Relaxed surfaces of Sr3AlN3 (P21/c)

Miller indices refer to the conventional cell with roughly a = 7.3 Å, b = 6.4 Å, c = 10.2 Å, beta = 94.0°. A slab's termination, or an adsorbate's site, needn't be the most stable one. Unless it was free, the lattice is the bulk crystal's, which may come from another functional.

A (100) slab (4 Al, 12 N and 12 Sr atoms), relaxed in r2SCAN+rVV10:
28
Lattice="6.3983 0 0 0 10.1803 0 0 0 20.6681" pbc="T T F"
Sr 1.215 2.635 7.557
Sr 1.984 7.725 7.557
Sr 4.332 4.297 7.795
Sr 5.266 9.388 7.795
N 3.419 2.074 8.376
N 6.179 7.164 8.376
N 0.819 0.437 8.655
N 2.381 5.527 8.655
Al 2.608 0.613 9.282
Al 0.591 5.703 9.282
N 6.142 4.021 9.444
N 3.455 9.111 9.444
Sr 5.47 1.643 10.087
Sr 4.128 6.733 10.087
Sr 2.27 3.448 10.581
Sr 0.929 8.538 10.581
N 2.943 1.069 11.224
N 0.256 6.159 11.224
Al 5.808 4.477 11.386
Al 3.79 9.568 11.386
N 4.018 4.654 12.013
N 5.58 9.744 12.013
N 0.22 3.016 12.292
N 2.98 8.106 12.292
Sr 1.133 0.793 12.873
Sr 2.067 5.883 12.873
Sr 4.414 2.455 13.111
Sr 5.183 7.545 13.111

A (100) slab with O added as an adsorbate (4 Al, 12 N, 1 O and 12 Sr atoms), relaxed in r2SCAN+rVV10 with the first 14 atoms held:
29
Lattice="6.3983 0 0 0 10.1803 0 0 0 20.6681" pbc="T T F"
Sr 1.215 2.635 6.307
Sr 1.984 7.725 6.307
Sr 4.332 4.297 6.545
Sr 5.266 9.388 6.545
N 3.419 2.074 7.126
N 6.179 7.164 7.126
N 0.819 0.437 7.405
N 2.381 5.527 7.405
Al 2.608 0.613 8.032
Al 0.591 5.703 8.032
N 6.142 4.021 8.194
N 3.455 9.111 8.194
Sr 5.47 1.643 8.837
Sr 4.128 6.733 8.837
Sr 0.923 8.499 9.328
Sr 2.272 3.443 9.357
N 2.954 1.066 9.967
N 0.257 6.154 9.975
Al 3.708 9.551 10.091
Al 5.796 4.472 10.154
N 5.57 9.745 10.69
N 4.009 4.647 10.773
N 0.222 2.997 11.032
N 2.956 8.112 11.025
Sr 2.065 5.876 11.625
Sr 1.155 0.797 11.673
Sr 4.457 2.384 11.92
Sr 5.14 7.656 11.965
O 5.331 10.09 12.187

A (100) slab with O added as an adsorbate (4 Al, 12 N, 1 O and 12 Sr atoms), relaxed in r2SCAN+rVV10 with the first 14 atoms held:
29
Lattice="6.3983 0 0 0 10.1803 0 0 0 20.6681" pbc="T T F"
Sr 1.215 2.635 6.307
Sr 1.984 7.725 6.307
Sr 4.332 4.297 6.545
Sr 5.266 9.388 6.545
N 3.419 2.074 7.126
N 6.179 7.164 7.126
N 0.819 0.437 7.405
N 2.381 5.527 7.405
Al 2.608 0.613 8.032
Al 0.591 5.703 8.032
N 6.142 4.021 8.194
N 3.455 9.111 8.194
Sr 5.47 1.643 8.837
Sr 4.128 6.733 8.837
Sr 2.337 3.443 9.308
Sr 0.931 8.544 9.345
N 2.968 1.074 9.97
N 0.247 6.169 9.972
Al 5.775 4.517 10.075
Al 3.794 9.567 10.143
N 4.033 4.651 10.775
N 5.58 9.738 10.777
N 0.262 3.015 10.864
N 2.969 8.098 11.047
Sr 1.154 0.781 11.64
Sr 2.054 5.85 11.634
Sr 4.497 2.462 11.918
Sr 5.171 7.554 11.876
O 0.41 2.971 12.39

A (100) slab with O added as an adsorbate (4 Al, 12 N, 1 O and 12 Sr atoms), relaxed in r2SCAN+rVV10 with the first 14 atoms held:
29
Lattice="6.3983 0 0 0 10.1803 0 0 0 20.6681" pbc="T T F"
Sr 1.215 2.635 6.307
Sr 1.984 7.725 6.307
Sr 4.332 4.297 6.545
Sr 5.266 9.388 6.545
N 3.419 2.074 7.126
N 6.179 7.164 7.126
N 0.819 0.437 7.405
N 2.381 5.527 7.405
Al 2.608 0.613 8.032
Al 0.591 5.703 8.032
N 6.142 4.021 8.194
N 3.455 9.111 8.194
Sr 5.47 1.643 8.837
Sr 4.128 6.733 8.837
Sr 2.229 3.452 9.337
Sr 0.948 8.535 9.342
N 2.92 1.061 9.965
N 0.317 6.142 9.977
Al 5.813 4.519 10.098
Al 3.786 9.568 10.136
N 4.062 4.668 10.671
N 5.579 9.729 10.733
N 0.192 3.038 11.104
N 2.991 8.105 11.053
Sr 2.103 5.825 11.649
Sr 1.098 0.797 11.66
O 1.54 3.233 11.828
Sr 4.067 2.543 11.852
Sr 5.193 7.586 11.871

A (100) slab with S added as an adsorbate (4 Al, 12 N, 1 S and 12 Sr atoms), relaxed in r2SCAN+rVV10 with the first 14 atoms held:
29
Lattice="6.3983 0 0 0 10.1803 0 0 0 20.6681" pbc="T T F"
Sr 1.215 2.635 6.307
Sr 1.984 7.725 6.307
Sr 4.332 4.297 6.545
Sr 5.266 9.388 6.545
N 3.419 2.074 7.126
N 6.179 7.164 7.126
N 0.819 0.437 7.405
N 2.381 5.527 7.405
Al 2.608 0.613 8.032
Al 0.591 5.703 8.032
N 6.142 4.021 8.194
N 3.455 9.111 8.194
Sr 5.47 1.643 8.837
Sr 4.128 6.733 8.837
Sr 2.3 3.456 9.324
Sr 0.928 8.516 9.302
N 2.976 1.092 9.976
N 0.278 6.148 9.968
Al 5.778 4.516 10.075
Al 3.8 9.573 10.134
N 4.035 4.686 10.736
N 5.595 9.675 10.721
N 0.222 3.01 10.941
N 2.93 8.18 11.09
Sr 1.182 0.588 11.632
Sr 2.079 5.916 11.657
Sr 5.16 7.532 11.863
Sr 4.316 2.536 11.953
S 0.731 3.258 12.642
